Relaxed structures from a DFT study of these cases:
- (2,4-dimethylpentadienyl)(ethylcyclopentadienyl)ruthenium adsorbed on a full inhibitor layer of aniline (bound by aniline → C6H6N* + ½ H2; 4.5 per nm²) on bare TiN(100)
- the reaction Ru(EtCp)(dmpd) → Ru(dmpd)* + EtCp* (Ru(EtCp)(dmpd) = (2,4-dimethylpentadienyl)(ethylcyclopentadienyl)ruthenium) at a full inhibitor layer of aniline (bound by aniline → C6H6N* + ½ H2; 4.5 per nm²) on bare TiN(100)
- the reaction Ru(EtCp)(dmpd) → Ru(EtCp)* + dmpd* (Ru(EtCp)(dmpd) = (2,4-dimethylpentadienyl)(ethylcyclopentadienyl)ruthenium) at a full inhibitor layer of aniline (bound by aniline → C6H6N* + ½ H2; 4.5 per nm²) on bare TiN(100)
- the reaction [C6H5N]H* + Ru(EtCp)(dmpd) → [C6H5N]Ru(EtCp)* + Hdmpd (Ru(EtCp)(dmpd) = (2,4-dimethylpentadienyl)(ethylcyclopentadienyl)ruthenium) at a full inhibitor layer of aniline (bound by aniline → C6H6N* + ½ H2; 4.5 per nm²) on bare TiN(100)
- (2,4-dimethylpentadienyl)(ethylcyclopentadienyl)ruthenium adsorbed on a full inhibitor layer of aniline (bound by aniline → C6H6N* + ½ H2; 4.5 per nm²), less one molecule per cell, on bare TiN(100)
- the reaction Ru(EtCp)(dmpd) → Ru(EtCp)* + dmpd* (Ru(EtCp)(dmpd) = (2,4-dimethylpentadienyl)(ethylcyclopentadienyl)ruthenium) at a full inhibitor layer of aniline (bound by aniline → C6H6N* + ½ H2; 4.5 per nm²), less one molecule per cell, on bare TiN(100)
- the reaction [C6H5N]H* + Ru(EtCp)(dmpd) → [C6H5N]Ru(EtCp)* + Hdmpd (Ru(EtCp)(dmpd) = (2,4-dimethylpentadienyl)(ethylcyclopentadienyl)ruthenium) at a full inhibitor layer of aniline (bound by aniline → C6H6N* + ½ H2; 4.5 per nm²), less one molecule per cell, on bare TiN(100)

They can include metastable forms and reference structures, such as a clean host or a free molecule. Learned potentials proposed many of the starting structures, and made any amorphous part.

A slab (C62H68N88RuTi80), relaxed in r2SCAN+rVV10 with the first 80 atoms held:
299
Lattice="13.3585 0 0 0 13.3585 0 0 0 32.5" pbc="T T F"
N 0 0 6
N 6.679 0 6
Ti 4.676 0.668 6
Ti 11.355 0.668 6
N 2.672 1.336 6
N 9.351 1.336 6
Ti 0.668 2.004 6
Ti 7.347 2.004 6
N 5.343 2.672 6
N 12.023 2.672 6
Ti 3.34 3.34 6
Ti 10.019 3.34 6
N 1.336 4.008 6
N 8.015 4.008 6
Ti 6.011 4.676 6
Ti 12.691 4.676 6
N 4.008 5.343 6
N 10.687 5.343 6
Ti 2.004 6.011 6
Ti 8.683 6.011 6
N 0 6.679 6
N 6.679 6.679 6
Ti 4.676 7.347 6
Ti 11.355 7.347 6
N 2.672 8.015 6
N 9.351 8.015 6
Ti 0.668 8.683 6
Ti 7.347 8.683 6
N 5.343 9.351 6
N 12.023 9.351 6
Ti 3.34 10.019 6
Ti 10.019 10.019 6
N 1.336 10.687 6
N 8.015 10.687 6
Ti 6.011 11.355 6
Ti 12.691 11.355 6
N 4.008 12.023 6
N 10.687 12.023 6
Ti 2.004 12.691 6
Ti 8.683 12.691 6
Ti 0 0 8.112
Ti 6.679 0 8.112
N 4.676 0.668 8.112
N 11.355 0.668 8.112
Ti 2.672 1.336 8.112
Ti 9.351 1.336 8.112
N 0.668 2.004 8.112
N 7.347 2.004 8.112
Ti 5.343 2.672 8.112
Ti 12.023 2.672 8.112
N 3.34 3.34 8.112
N 10.019 3.34 8.112
Ti 1.336 4.008 8.112
Ti 8.015 4.008 8.112
N 6.011 4.676 8.112
N 12.691 4.676 8.112
Ti 4.008 5.343 8.112
Ti 10.687 5.343 8.112
N 2.004 6.011 8.112
N 8.683 6.011 8.112
Ti 0 6.679 8.112
Ti 6.679 6.679 8.112
N 4.676 7.347 8.112
N 11.355 7.347 8.112
Ti 2.672 8.015 8.112
Ti 9.351 8.015 8.112
N 0.668 8.683 8.112
N 7.347 8.683 8.112
Ti 5.343 9.351 8.112
Ti 12.023 9.351 8.112
N 3.34 10.019 8.112
N 10.019 10.019 8.112
Ti 1.336 10.687 8.112
Ti 8.015 10.687 8.112
N 6.011 11.355 8.112
N 12.691 11.355 8.112
Ti 4.008 12.023 8.112
Ti 10.687 12.023 8.112
N 2.004 12.691 8.112
N 8.683 12.691 8.112
Ti 4.7 0.651 10.22
Ti 11.379 0.65 10.223
N 2.678 1.33 10.237
N 9.358 1.329 10.238
Ti 0.67 2.003 10.23
Ti 7.35 2.003 10.231
N 5.338 2.678 10.241
N 12.017 2.677 10.242
Ti 3.311 3.355 10.222
Ti 9.991 3.354 10.222
Ti 6.056 4.687 10.229
Ti 12.736 4.686 10.23
N 4.007 5.343 10.249
N 10.687 5.343 10.249
Ti 1.961 6.004 10.222
Ti 8.64 6.004 10.221
Ti 4.698 7.33 10.223
Ti 11.379 7.33 10.222
N 2.678 8.008 10.237
N 9.358 8.009 10.237
Ti 0.67 8.682 10.231
Ti 7.349 8.682 10.23
N 5.338 9.357 10.241
N 12.017 9.356 10.242
Ti 3.311 10.033 10.222
Ti 9.991 10.034 10.223
Ti 6.057 11.366 10.229
Ti 12.735 11.366 10.23
N 4.008 12.022 10.247
N 10.687 12.022 10.25
Ti 1.961 12.683 10.22
Ti 8.641 12.683 10.222
N 6.677 0.006 10.258
N 13.356 0.006 10.259
N 1.339 4.002 10.255
N 8.018 4.001 10.255
N 6.676 6.686 10.258
N 13.356 6.685 10.259
N 1.338 10.68 10.254
N 8.018 10.681 10.255
Ti 2.665 1.342 12.223
Ti 9.342 1.342 12.225
Ti 5.352 2.663 12.224
Ti 12.031 2.662 12.225
Ti 4.001 5.346 12.239
Ti 10.68 5.345 12.239
Ti 2.66 8.02 12.228
Ti 9.343 8.021 12.224
Ti 5.352 9.342 12.223
Ti 12.032 9.341 12.225
Ti 4.001 12.025 12.236
Ti 10.681 12.025 12.241
N 4.644 0.669 12.323
N 11.326 0.668 12.329
N 0.672 2.006 12.33
N 7.35 2.007 12.332
N 3.362 3.331 12.336
N 10.041 3.331 12.334
N 6.005 4.68 12.34
N 12.685 4.678 12.342
N 2.015 6.015 12.326
N 8.695 6.016 12.324
N 4.646 7.348 12.327
N 11.325 7.347 12.328
N 0.67 8.685 12.332
N 7.35 8.685 12.33
N 3.362 10.012 12.33
N 10.04 10.01 12.336
N 6.005 11.358 12.34
N 12.686 11.358 12.341
N 2.016 12.695 12.324
N 8.694 12.695 12.326
Ti 1.371 4 12.54
Ti 8.049 4.004 12.532
Ti 6.651 6.669 12.521
Ti 13.329 6.666 12.524
Ti 1.371 10.684 12.534
Ti 8.049 10.681 12.536
Ti 6.649 13.348 12.519
Ti 13.334 13.347 12.519
H 9.51 1.755 14.435
H 9.527 8.426 14.446
H 2.944 8.48 14.39
N 6.565 0.18 14.485
N 13.28 0.181 14.489
H 2.854 1.738 14.46
N 1.439 4.036 14.503
N 8.118 4.058 14.495
N 13.264 6.844 14.493
N 6.589 6.857 14.49
N 1.446 10.717 14.496
N 8.107 10.719 14.499
H 5.169 4.583 14.614
H 11.829 4.577 14.612
H 5.14 11.264 14.602
H 11.888 11.256 14.612
H 0.475 0.988 14.772
H 7.114 0.991 14.769
H 1.051 4.924 14.819
H 7.742 4.95 14.812
H 0.47 7.644 14.779
H 7.141 7.667 14.772
H 1.056 11.596 14.835
H 7.714 11.603 14.818
C 2.464 2.029 15.434
C 9.117 2.037 15.411
C 2.507 8.702 15.362
C 9.144 8.716 15.424
C 5.227 5.131 15.55
C 11.885 5.127 15.547
C 1.783 9.899 15.542
C 5.214 11.802 15.543
C 11.892 11.83 15.533
C 1.766 3.246 15.573
C 8.433 3.259 15.561
C 5.954 6.338 15.596
C 12.616 6.33 15.595
C 8.441 9.929 15.567
C 5.933 13.013 15.59
C 12.608 13.043 15.582
H 3.364 6.945 16.233
H 9.923 0.28 16.324
H 3.298 0.294 16.369
H 10.002 6.991 16.352
C 2.817 7.861 16.421
C 2.77 1.227 16.524
C 9.411 1.22 16.491
C 9.47 7.921 16.512
H 4.177 3.628 16.649
H 10.833 3.623 16.644
H 4.219 10.264 16.649
H 10.8 10.349 16.62
C 4.69 4.579 16.704
C 11.346 4.574 16.701
C 4.718 11.223 16.703
C 11.301 11.306 16.674
C 6.049 0.297 16.84
C 12.665 0.361 16.818
C 6.067 6.984 16.844
C 12.724 6.977 16.843
H 6.559 1.252 16.89
H 13.193 1.306 16.875
C 1.424 3.633 16.889
C 8.096 3.639 16.879
H 6.597 7.928 16.898
H 13.257 7.92 16.896
C 1.428 10.229 16.869
C 8.108 10.316 16.885
H 0.905 4.574 17.037
H 7.591 4.586 17.036
H 7.586 11.255 17.037
H 0.892 11.156 17.051
C 2.446 8.206 17.715
C 2.418 1.627 17.808
C 9.063 1.612 17.778
C 9.132 8.324 17.799
C 4.83 5.219 17.931
C 11.483 5.214 17.928
C 1.762 9.402 17.928
C 4.892 11.845 17.935
C 11.366 11.986 17.885
C 12.051 13.197 17.943
C 1.75 2.84 17.975
C 8.412 2.832 17.958
C 5.518 6.429 17.987
C 12.171 6.425 17.985
C 8.454 9.53 17.971
C 5.545 13.074 17.989
H 2.692 7.552 18.543
H 9.291 0.972 18.62
H 9.392 7.704 18.648
H 2.658 0.999 18.658
H 4.408 4.776 18.825
H 11.057 4.773 18.821
H 4.531 11.372 18.839
H 10.88 11.574 18.76
H 5.666 0.228 18.938
H 12.1 0.396 18.873
H 5.627 6.954 18.93
H 12.273 6.952 18.928
H 1.48 9.695 18.934
H 1.471 3.174 18.969
H 8.138 3.16 18.955
H 8.186 9.865 18.967
H 0.867 12.561 19.384
H 12.415 9.772 19.459
H 2.474 11.76 19.575
C 1.586 12.126 20.073
H 3.294 10.329 20.365
C 12.487 9.835 20.535
H 0.003 0.712 21.005
H 11.537 11.815 21.008
H 0.161 7.938 21.085
C 2.842 9.968 21.278
H 1.51 1.518 21.419
H 3.009 8.906 21.442
C 13.055 8.862 21.399
C 12.033 10.92 21.356
C 1.646 12.738 21.36
C 0.885 0.647 21.643
Ru 0.843 10.75 21.566
C 2.313 12.1 22.45
C 2.804 10.759 22.465
H 0.569 0.716 22.686
C 12.949 9.328 22.742
C 12.308 10.608 22.726
H 2.236 12.594 23.415
H 13.291 8.798 23.618
H 11.735 12.458 23.577
H 2.93 9.084 23.799
C 3.154 10.152 23.797
C 11.88 11.425 23.905
H 4.226 10.259 23.988
H 10.894 11.071 24.232
H 2.614 10.621 24.621
H 0.46 11.773 24.79
C 12.843 11.385 25.084
H 12.986 10.366 25.448
H 12.467 11.984 25.916

A slab (C62H68N88RuTi80), relaxed in r2SCAN+rVV10 with the first 80 atoms held:
299
Lattice="13.3585 0 0 0 13.3585 0 0 0 32.5" pbc="T T F"
N 0 0 6
N 6.679 0 6
Ti 4.676 0.668 6
Ti 11.355 0.668 6
N 2.672 1.336 6
N 9.351 1.336 6
Ti 0.668 2.004 6
Ti 7.347 2.004 6
N 5.343 2.672 6
N 12.023 2.672 6
Ti 3.34 3.34 6
Ti 10.019 3.34 6
N 1.336 4.008 6
N 8.015 4.008 6
Ti 6.011 4.676 6
Ti 12.691 4.676 6
N 4.008 5.343 6
N 10.687 5.343 6
Ti 2.004 6.011 6
Ti 8.683 6.011 6
N 0 6.679 6
N 6.679 6.679 6
Ti 4.676 7.347 6
Ti 11.355 7.347 6
N 2.672 8.015 6
N 9.351 8.015 6
Ti 0.668 8.683 6
Ti 7.347 8.683 6
N 5.343 9.351 6
N 12.023 9.351 6
Ti 3.34 10.019 6
Ti 10.019 10.019 6
N 1.336 10.687 6
N 8.015 10.687 6
Ti 6.011 11.355 6
Ti 12.691 11.355 6
N 4.008 12.023 6
N 10.687 12.023 6
Ti 2.004 12.691 6
Ti 8.683 12.691 6
Ti 0 0 8.112
Ti 6.679 0 8.112
N 4.676 0.668 8.112
N 11.355 0.668 8.112
Ti 2.672 1.336 8.112
Ti 9.351 1.336 8.112
N 0.668 2.004 8.112
N 7.347 2.004 8.112
Ti 5.343 2.672 8.112
Ti 12.023 2.672 8.112
N 3.34 3.34 8.112
N 10.019 3.34 8.112
Ti 1.336 4.008 8.112
Ti 8.015 4.008 8.112
N 6.011 4.676 8.112
N 12.691 4.676 8.112
Ti 4.008 5.343 8.112
Ti 10.687 5.343 8.112
N 2.004 6.011 8.112
N 8.683 6.011 8.112
Ti 0 6.679 8.112
Ti 6.679 6.679 8.112
N 4.676 7.347 8.112
N 11.355 7.347 8.112
Ti 2.672 8.015 8.112
Ti 9.351 8.015 8.112
N 0.668 8.683 8.112
N 7.347 8.683 8.112
Ti 5.343 9.351 8.112
Ti 12.023 9.351 8.112
N 3.34 10.019 8.112
N 10.019 10.019 8.112
Ti 1.336 10.687 8.112
Ti 8.015 10.687 8.112
N 6.011 11.355 8.112
N 12.691 11.355 8.112
Ti 4.008 12.023 8.112
Ti 10.687 12.023 8.112
N 2.004 12.691 8.112
N 8.683 12.691 8.112
Ti 4.7 0.651 10.221
Ti 11.378 0.651 10.222
N 2.678 1.329 10.237
N 9.357 1.33 10.237
Ti 0.671 2.004 10.231
Ti 7.349 2.003 10.232
N 5.338 2.678 10.241
N 12.018 2.677 10.241
Ti 3.312 3.355 10.222
Ti 9.991 3.355 10.223
Ti 6.056 4.687 10.229
Ti 12.736 4.686 10.23
N 4.008 5.343 10.249
N 10.687 5.343 10.249
Ti 1.961 6.004 10.222
Ti 8.64 6.005 10.222
Ti 4.7 7.331 10.222
Ti 11.38 7.33 10.222
N 2.678 8.008 10.236
N 9.358 8.009 10.238
Ti 0.67 8.681 10.231
Ti 7.35 8.683 10.232
N 5.338 9.357 10.242
N 12.017 9.356 10.242
Ti 3.311 10.033 10.222
Ti 9.99 10.034 10.223
Ti 6.057 11.365 10.23
Ti 12.735 11.364 10.229
N 4.008 12.022 10.248
N 10.687 12.022 10.249
Ti 1.961 12.683 10.22
Ti 8.64 12.684 10.222
N 6.676 0.006 10.259
N 13.356 0.006 10.258
N 1.339 4.002 10.255
N 8.018 4.002 10.255
N 6.677 6.686 10.259
N 13.356 6.685 10.26
N 1.338 10.68 10.255
N 8.018 10.681 10.255
Ti 2.663 1.342 12.224
Ti 9.342 1.342 12.224
Ti 5.352 2.664 12.224
Ti 12.033 2.662 12.224
Ti 4.002 5.346 12.238
Ti 10.681 5.345 12.239
Ti 2.664 8.021 12.223
Ti 9.343 8.021 12.225
Ti 5.352 9.342 12.225
Ti 12.031 9.342 12.225
Ti 4 12.024 12.238
Ti 10.68 12.024 12.239
N 4.645 0.668 12.324
N 11.325 0.668 12.327
N 0.672 2.007 12.328
N 7.349 2.007 12.331
N 3.362 3.331 12.334
N 10.041 3.331 12.335
N 6.004 4.68 12.341
N 12.686 4.679 12.34
N 2.016 6.016 12.325
N 8.695 6.016 12.324
N 4.647 7.348 12.327
N 11.326 7.347 12.329
N 0.67 8.684 12.331
N 7.351 8.686 12.331
N 3.361 10.011 12.334
N 10.04 10.011 12.336
N 6.005 11.358 12.342
N 12.683 11.357 12.343
N 2.016 12.694 12.322
N 8.694 12.696 12.325
Ti 1.372 4.002 12.537
Ti 8.048 4.004 12.532
Ti 6.651 6.67 12.521
Ti 13.33 6.669 12.526
Ti 1.368 10.68 12.534
Ti 8.05 10.682 12.537
Ti 6.649 13.347 12.522
Ti 13.332 13.343 12.511
H 9.49 1.744 14.438
H 2.875 1.751 14.446
H 2.83 8.421 14.414
N 6.568 0.178 14.489
N 13.277 0.181 14.476
N 1.446 4.039 14.5
N 8.109 4.053 14.495
N 13.27 6.849 14.498
N 6.597 6.866 14.491
H 9.557 8.449 14.454
N 1.43 10.721 14.496
N 8.117 10.727 14.5
H 5.143 4.613 14.61
H 11.826 4.595 14.571
H 5.179 11.245 14.607
H 0.47 0.995 14.744
H 11.894 11.245 14.677
H 7.112 0.992 14.773
H 1.061 4.926 14.822
H 7.734 4.947 14.811
H 0.474 7.647 14.791
H 7.158 7.668 14.772
H 1.047 11.61 14.818
H 7.719 11.612 14.815
C 2.463 2.023 15.417
C 9.097 2.028 15.413
C 2.476 8.716 15.4
C 9.178 8.742 15.432
C 11.885 5.122 15.519
C 5.214 5.155 15.549
C 5.222 11.795 15.542
C 1.765 3.238 15.565
C 8.416 3.252 15.56
C 12.629 6.317 15.595
C 5.959 6.35 15.598
C 1.785 9.934 15.559
C 8.464 9.949 15.572
C 11.905 11.849 15.58
C 5.925 13.015 15.59
C 12.606 13.071 15.582
H 3.275 0.269 16.336
H 9.897 0.27 16.329
H 3.352 6.987 16.307
H 10.055 7.03 16.368
C 2.75 1.202 16.499
C 9.387 1.211 16.494
C 2.83 7.92 16.479
C 9.515 7.956 16.524
H 10.815 3.602 16.576
H 4.147 3.661 16.645
H 4.212 10.265 16.64
C 11.337 4.546 16.657
C 4.676 4.604 16.703
H 10.849 10.389 16.731
C 4.698 11.23 16.696
C 11.338 11.355 16.747
C 6.014 0.31 16.837
C 12.655 0.438 16.789
H 13.162 1.396 16.804
C 6.093 6.986 16.849
H 6.52 1.267 16.89
C 1.413 3.61 16.882
C 8.078 3.634 16.878
C 12.749 6.929 16.86
H 6.642 7.919 16.907
H 13.301 7.86 16.942
C 1.491 10.326 16.884
C 8.128 10.338 16.889
H 0.898 4.552 17.037
H 7.576 4.583 17.034
H 0.98 11.27 17.047
H 7.593 11.27 17.037
C 2.38 1.584 17.784
C 9.037 1.605 17.78
C 2.533 8.334 17.773
C 9.177 8.362 17.81
C 4.835 5.233 17.934
C 11.478 5.156 17.899
C 4.823 11.872 17.924
C 11.412 12.075 17.935
C 12.068 13.305 17.939
C 1.723 2.801 17.961
C 8.391 2.828 17.958
C 5.545 6.43 17.992
C 12.183 6.354 17.986
C 1.873 9.547 17.963
C 8.485 9.561 17.977
C 5.477 13.1 17.98
H 2.601 0.941 18.627
H 9.264 0.966 18.624
H 2.828 7.722 18.617
H 9.448 7.751 18.662
H 12.118 0.542 18.843
H 11.044 4.701 18.781
H 4.414 4.79 18.828
H 4.416 11.415 18.818
H 10.957 11.685 18.838
H 5.57 0.269 18.923
H 5.673 6.945 18.939
H 12.287 6.853 18.942
H 1.436 3.122 18.956
H 8.116 3.157 18.954
H 1.652 9.892 18.968
H 8.213 9.896 18.973
H 12.431 9.653 19.218
H 0.574 12.301 19.549
H 2.252 11.982 20.145
H 0.802 7.843 20.187
C 12.526 9.36 20.255
C 1.201 12.031 20.395
C 0.094 8.414 20.768
H 12.222 13.247 20.978
H 3.256 10.798 21.101
C 11.774 9.887 21.346
H 10.991 10.627 21.269
H 13.301 1.142 21.579
Ru 0.577 10.366 21.641
C 12.959 0.116 21.749
C 0.758 12.517 21.661
C 2.721 10.237 21.856
H 3.151 9.255 22.042
C 13.274 8.359 22.189
C 12.229 9.267 22.554
H 12.462 0.078 22.719
H 0.457 7.72 22.872
C 1.303 12.008 22.879
C 2.159 10.871 23.005
H 10.266 11.047 23.545
H 0.845 12.366 23.798
C 11.659 9.425 23.929
H 10.871 8.674 24.066
H 11.859 11.57 24.089
C 11.09 10.807 24.219
H 2.447 9.188 24.304
C 2.327 10.27 24.375
H 12.438 9.181 24.657
H 3.229 10.665 24.852
H 1.478 10.485 25.026
H 10.71 10.867 25.239

A slab (C56H62N87RuTi80), relaxed in r2SCAN+rVV10 with the first 80 atoms held:
286
Lattice="13.3585 0 0 0 13.3585 0 0 0 30" pbc="T T F"
N 0 0 6
N 6.679 0 6
Ti 4.676 0.668 6
Ti 11.355 0.668 6
N 2.672 1.336 6
N 9.351 1.336 6
Ti 0.668 2.004 6
Ti 7.347 2.004 6
N 5.343 2.672 6
N 12.023 2.672 6
Ti 3.34 3.34 6
Ti 10.019 3.34 6
N 1.336 4.008 6
N 8.015 4.008 6
Ti 6.011 4.676 6
Ti 12.691 4.676 6
N 4.008 5.343 6
N 10.687 5.343 6
Ti 2.004 6.011 6
Ti 8.683 6.011 6
N 0 6.679 6
N 6.679 6.679 6
Ti 4.676 7.347 6
Ti 11.355 7.347 6
N 2.672 8.015 6
N 9.351 8.015 6
Ti 0.668 8.683 6
Ti 7.347 8.683 6
N 5.343 9.351 6
N 12.023 9.351 6
Ti 3.34 10.019 6
Ti 10.019 10.019 6
N 1.336 10.687 6
N 8.015 10.687 6
Ti 6.011 11.355 6
Ti 12.691 11.355 6
N 4.008 12.023 6
N 10.687 12.023 6
Ti 2.004 12.691 6
Ti 8.683 12.691 6
Ti 0 0 8.112
Ti 6.679 0 8.112
N 4.676 0.668 8.112
N 11.355 0.668 8.112
Ti 2.672 1.336 8.112
Ti 9.351 1.336 8.112
N 0.668 2.004 8.112
N 7.347 2.004 8.112
Ti 5.343 2.672 8.112
Ti 12.023 2.672 8.112
N 3.34 3.34 8.112
N 10.019 3.34 8.112
Ti 1.336 4.008 8.112
Ti 8.015 4.008 8.112
N 6.011 4.676 8.112
N 12.691 4.676 8.112
Ti 4.008 5.343 8.112
Ti 10.687 5.343 8.112
N 2.004 6.011 8.112
N 8.683 6.011 8.112
Ti 0 6.679 8.112
Ti 6.679 6.679 8.112
N 4.676 7.347 8.112
N 11.355 7.347 8.112
Ti 2.672 8.015 8.112
Ti 9.351 8.015 8.112
N 0.668 8.683 8.112
N 7.347 8.683 8.112
Ti 5.343 9.351 8.112
Ti 12.023 9.351 8.112
N 3.34 10.019 8.112
N 10.019 10.019 8.112
Ti 1.336 10.687 8.112
Ti 8.015 10.687 8.112
N 6.011 11.355 8.112
N 12.691 11.355 8.112
Ti 4.008 12.023 8.112
Ti 10.687 12.023 8.112
N 2.004 12.691 8.112
N 8.683 12.691 8.112
N 13.355 0.007 10.242
Ti 4.685 0.658 10.231
Ti 11.343 0.666 10.233
N 9.351 1.331 10.238
Ti 0.689 2.025 10.215
Ti 7.358 1.99 10.235
N 5.342 2.678 10.242
N 12.019 2.679 10.24
Ti 3.315 3.345 10.231
Ti 9.987 3.358 10.224
Ti 6.056 4.692 10.231
Ti 12.725 4.688 10.222
N 4.009 5.344 10.248
N 10.688 5.344 10.244
Ti 1.967 6.012 10.228
Ti 8.647 6.006 10.223
Ti 4.701 7.337 10.227
Ti 11.386 7.331 10.221
N 2.681 8.009 10.247
N 9.359 8.01 10.237
Ti 0.676 8.676 10.222
Ti 7.347 8.677 10.233
N 5.338 9.359 10.242
N 12.015 9.353 10.237
Ti 3.307 10.031 10.235
Ti 9.981 10.039 10.219
Ti 12.73 11.34 10.215
Ti 6.055 11.365 10.235
N 10.687 12.023 10.244
Ti 1.995 12.687 10.227
Ti 8.643 12.686 10.22
N 6.672 0.004 10.26
N 2.678 1.332 10.25
N 1.339 4.013 10.256
N 8.016 4 10.258
N 0.001 6.683 10.255
N 6.68 6.685 10.263
N 1.338 10.684 10.253
N 8.015 10.681 10.254
N 4.014 12.02 10.251
Ti 5.351 2.66 12.222
Ti 12.038 2.66 12.22
Ti 4.01 5.352 12.237
Ti 9.35 8.023 12.214
Ti 5.359 9.344 12.225
Ti 12.035 9.358 12.223
Ti 3.988 12.03 12.25
Ti 10.689 12.03 12.228
Ti 13.351 13.351 12.234
N 4.647 0.67 12.335
Ti 9.349 1.331 12.258
Ti 2.648 1.352 12.292
N 0.655 1.994 12.292
N 7.343 1.987 12.312
N 3.361 3.349 12.345
N 10.039 3.343 12.316
N 6.015 4.678 12.347
N 12.672 4.675 12.321
Ti 10.693 5.337 12.252
N 8.704 6.017 12.328
N 4.66 7.352 12.343
N 11.345 7.366 12.32
Ti 2.662 8.021 12.253
N 0.668 8.672 12.296
N 7.357 8.681 12.335
N 10.035 10.018 12.337
N 6.011 11.352 12.346
N 12.675 11.366 12.349
N 1.999 12.694 12.339
N 8.694 12.699 12.317
N 11.36 0.669 12.384
N 2.015 6.021 12.354
N 3.35 10.027 12.352
Ti 1.367 4.029 12.481
Ti 8.037 3.997 12.503
Ti 6.666 6.669 12.525
Ti 13.326 6.69 12.518
Ti 1.339 10.683 12.495
Ti 6.655 13.341 12.517
Ti 8.059 10.676 12.555
H 10.015 2.012 14.177
H 10.587 6.366 14.28
H 3.217 8.874 14.373
N 6.531 0.111 14.499
N 1.233 3.834 14.473
N 8.029 3.809 14.477
H 4.897 4.81 14.488
N 13.259 6.658 14.494
N 6.689 6.813 14.519
N 1.119 10.524 14.465
N 8.128 10.779 14.506
H 3.213 2.074 14.596
H 10.003 8.84 14.66
H 5.359 11.065 14.734
H 7.595 11.621 14.739
H 7.03 0.946 14.799
H 0.493 4.438 14.822
H 7.32 7.55 14.83
H 0.388 11.136 14.814
C 2.252 1.694 14.945
H 7.414 4.486 14.92
H 0.801 6.879 14.918
C 9.395 1.88 15.061
C 1.168 2.599 15.055
C 11.025 5.952 15.185
C 2.569 8.736 15.237
C 8.457 2.886 15.388
C 12.398 6.158 15.439
C 1.485 9.623 15.422
H 3.011 13.095 15.377
C 2.163 0.403 15.455
C 5.143 5.185 15.477
C 5.123 11.759 15.534
C 5.686 13.051 15.509
C 6.096 6.22 15.606
C 9.695 9.264 15.614
C 8.725 10.286 15.64
H 10.437 0.111 15.655
C 0.003 2.146 15.709
H 12.522 2.828 15.829
C 9.737 0.88 15.964
H 9.114 5.422 15.959
H 3.813 7.213 16.077
C 1.003 13.328 16.085
C 13.291 0.854 16.209
C 10.171 5.489 16.177
C 2.961 7.858 16.241
H 3.8 3.828 16.444
H 0.964 12.339 16.523
C 5.398 0.545 16.594
H 5.791 1.554 16.58
C 4.545 4.604 16.587
H 3.995 10.315 16.641
C 4.381 11.327 16.629
H 12.386 0.535 16.714
C 7.979 2.893 16.718
C 12.86 5.824 16.731
H 11.07 8.058 16.724
C 0.801 9.549 16.657
C 10.312 8.829 16.78
H 13.293 10.185 16.814
C 6.43 6.622 16.92
C 8.381 10.817 16.903
H 7.291 3.679 17.019
H 0.552 5.979 16.951
H 7.626 11.595 16.951
H 7.163 7.413 17.053
C 9.212 0.877 17.248
C 10.649 5.16 17.436
C 2.295 7.828 17.459
C 8.359 1.917 17.62
C 4.647 0.109 17.67
H 1.132 3.869 17.684
C 12.006 5.332 17.704
C 1.208 8.681 17.652
C 4.141 12.17 17.706
C 4.885 5.017 17.87
H 9.479 0.098 17.95
C 5.834 6.029 18.02
C 9.968 9.374 18.011
C 8.989 10.365 18.06
H 9.975 4.789 18.197
H 2.623 7.149 18.236
H 1.959 1.393 18.333
H 12.005 1.904 18.355
H 4.451 0.798 18.484
H 7.965 1.952 18.631
C 1.585 3.582 18.62
H 0.658 8.656 18.587
H 3.561 11.823 18.554
H 4.414 4.563 18.733
H 12.406 5.064 18.677
H 10.448 9.022 18.916
C 2.014 2.264 18.973
H 6.112 6.367 19.013
H 8.695 10.793 19.013
H 13.068 13.183 18.955
C 11.938 2.228 19.388
H 11.106 2.896 19.564
C 1.849 4.433 19.725
H 1.616 5.486 19.78
H 11.764 12.591 19.982
C 12.668 13.211 19.97
C 2.558 2.299 20.299
Ru 0.408 2.88 20.348
C 12.339 1.268 20.364
H 2.904 0.223 20.523
H 0.042 12.758 20.641
H 4.313 1.224 20.799
C 2.447 3.651 20.762
H 11.365 4.167 20.839
C 3.234 1.156 20.99
C 12.31 4.119 21.361
C 12.577 1.664 21.716
H 2.772 4.025 21.721
H 12.635 5.085 21.741
C 12.654 3.009 22.193
H 12.953 0.895 22.385
C 3.001 1.093 22.494
H 1.941 0.953 22.707
H 3.558 0.268 22.94
H 3.32 2.014 22.986
C 13.246 3.241 23.558
H 0.448 4.176 23.576
H 0.55 2.432 23.868
H 12.446 3.328 24.3
